Relaxed structures: Pm-3m ScF3(110) on Pnma LaInO3(100)

2 cells of ScF3(110) on 1 of LaInO3(100), with [1-10] along [001]; the film is strained by +2.0% and +0.4% in the plane and −0.5% along its normal. The learned potential PET-MAD placed the film on the substrate, for up to three pairs of terminations. DFT then relaxed up to 6 Å on each side of the interface, with the rest of the substrate held and the rest of the film rigid, and the same atoms of each slab alone.

The interface (42 F, 14 In, 14 La, 42 O and 14 Sc atoms), relaxed in r2SCAN+rVV10:
126
Lattice="5.7234 0 0 0 8.2268 0 0 0 53.76" pbc="T T F"
O 3.78 0.142 6.772
O 3.778 3.973 6.77
O 0.653 2.057 7.364
La 3.011 6.172 7.431
In 5.638 0.11 7.713
In 5.637 4.004 7.712
La 2.931 2.059 7.836
O 5.314 6.168 7.805
O 1.694 4.598 8.778
O 1.693 7.744 8.779
O 4.659 0.428 9.565
O 4.656 3.676 9.562
O 2.215 2.056 10.298
La 0.122 6.171 10.258
In 2.838 0.021 10.597
In 2.838 4.093 10.598
O 3.464 6.17 10.768
La 5.637 2.055 10.973
O 1.121 4.61 11.798
O 1.121 7.731 11.798
O 3.982 0.496 12.41
O 3.982 3.617 12.41
O 0.654 2.057 13.319
La 2.772 6.17 13.271
In 0 0 13.589
In 0 4.113 13.589
La 2.951 2.057 13.907
O 5.069 6.17 13.86
O 1.741 4.61 14.768
O 1.741 7.731 14.768
O 4.603 0.496 15.38
O 4.603 3.617 15.38
La 0.089 6.17 16.241
O 2.208 2.057 16.289
In 2.862 0 16.559
In 2.862 4.113 16.559
O 3.516 6.17 16.83
La 5.634 2.057 16.878
O 1.121 4.61 17.738
O 1.121 7.731 17.738
O 3.982 0.496 18.351
O 3.982 3.617 18.351
La 2.772 6.17 19.212
O 0.654 2.057 19.259
In 0 0 19.53
In 0 4.113 19.53
La 2.951 2.057 19.848
O 5.069 6.17 19.8
O 1.741 4.61 20.709
O 1.741 7.731 20.709
O 4.599 0.498 21.302
O 4.598 3.615 21.301
La 0.09 6.17 22.212
O 2.244 2.056 22.305
In 2.875 4.127 22.476
In 2.875 8.214 22.476
La 5.63 2.057 22.817
O 3.502 6.17 22.755
O 1.152 4.591 23.669
O 1.153 7.75 23.669
O 4.026 0.467 24.255
O 4.027 3.646 24.254
La 2.796 6.171 25.139
O 0.523 2.057 25.198
In 0.018 4.17 25.481
In 0.018 8.171 25.481
La 2.847 2.057 25.57
O 5.068 6.17 25.557
O 1.864 4.335 26.515
O 1.864 8.007 26.515
F 4.357 0.521 27.101
F 4.357 3.593 27.1
F 2.453 2.058 28.16
F 3.108 6.171 28.184
Sc 2.724 4.154 28.279
Sc 2.724 8.187 28.28
F 1.204 4.25 29.58
F 1.203 8.093 29.58
F 4.084 0.082 29.794
F 4.085 4.037 29.793
Sc 5.59 0.002 31.097
F 5.691 2.059 31.074
Sc 5.59 4.117 31.097
F 5.565 6.173 31.114
F 1.307 0.003 32.511
F 4.169 0.003 32.511
F 1.307 4.116 32.511
F 4.169 4.116 32.511
Sc 2.738 0.003 33.929
F 2.738 2.059 33.929
Sc 2.738 4.116 33.929
F 2.738 6.173 33.929
F 1.307 0.003 35.348
F 4.169 0.003 35.348
F 1.307 4.116 35.348
F 4.169 4.116 35.348
Sc 5.6 0.003 36.766
F 5.6 2.059 36.766
Sc 5.6 4.116 36.766
F 5.6 6.173 36.766
F 1.307 0.003 38.185
F 4.169 0.003 38.185
F 1.307 4.116 38.185
F 4.169 4.116 38.185
Sc 2.738 0.003 39.603
F 2.738 2.059 39.603
Sc 2.738 4.116 39.603
F 2.738 6.173 39.603
F 1.307 0.003 41.022
F 4.169 0.003 41.022
F 1.307 4.116 41.022
F 4.169 4.116 41.022
Sc 5.599 0.001 42.426
F 5.597 2.058 42.394
Sc 5.599 4.114 42.426
F 5.597 6.171 42.394
F 1.194 0.006 43.925
F 4.281 0.008 43.924
F 1.194 4.12 43.925
F 4.281 4.121 43.924
F 2.733 2.065 45.04
F 2.733 6.178 45.04
Sc 2.737 0.009 45.175
Sc 2.737 4.122 45.175
F 2.734 0.015 46.998
F 2.734 4.129 46.998

The strained slab of Pm-3m ScF3(110) alone (42 F and 14 Sc atoms), relaxed in r2SCAN+rVV10:
56
Lattice="5.7234 0 0 0 8.2268 0 0 0 33.6" pbc="T T F"
F 2.725 0.01 6.56
F 2.755 4.123 6.56
Sc 2.737 0.009 8.374
Sc 2.74 4.122 8.374
F 2.737 2.065 8.543
F 2.736 6.179 8.543
F 1.197 0.007 9.643
F 4.282 0.007 9.639
F 1.197 4.12 9.643
F 4.282 4.121 9.64
Sc 5.599 0.004 11.139
Sc 5.6 4.118 11.139
F 5.598 2.062 11.174
F 5.599 6.175 11.174
F 1.307 0.004 12.545
F 4.169 0.004 12.545
F 1.307 4.117 12.545
F 4.169 4.117 12.545
Sc 2.738 0.004 13.963
F 2.738 2.061 13.963
Sc 2.738 4.117 13.963
F 2.738 6.174 13.963
F 1.307 0.004 15.382
F 4.169 0.004 15.382
F 1.307 4.117 15.382
F 4.169 4.117 15.382
Sc 5.6 0.004 16.801
F 5.6 2.061 16.801
Sc 5.6 4.117 16.801
F 5.6 6.174 16.801
F 1.307 0.004 18.219
F 4.169 0.004 18.219
F 1.307 4.117 18.219
F 4.169 4.117 18.219
Sc 2.738 0.004 19.638
F 2.738 2.061 19.638
Sc 2.738 4.117 19.638
F 2.738 6.174 19.638
F 1.307 0.004 21.056
F 4.169 0.004 21.056
F 1.307 4.117 21.056
F 4.169 4.117 21.056
F 5.597 2.059 22.428
F 5.597 6.173 22.428
Sc 5.599 0.002 22.46
Sc 5.599 4.116 22.46
F 1.194 0.008 23.959
F 4.281 0.009 23.959
F 1.194 4.121 23.959
F 4.281 4.122 23.959
F 2.732 2.066 25.074
F 2.732 6.179 25.074
Sc 2.737 0.01 25.21
Sc 2.737 4.123 25.21
F 2.734 0.017 27.032
F 2.734 4.13 27.032
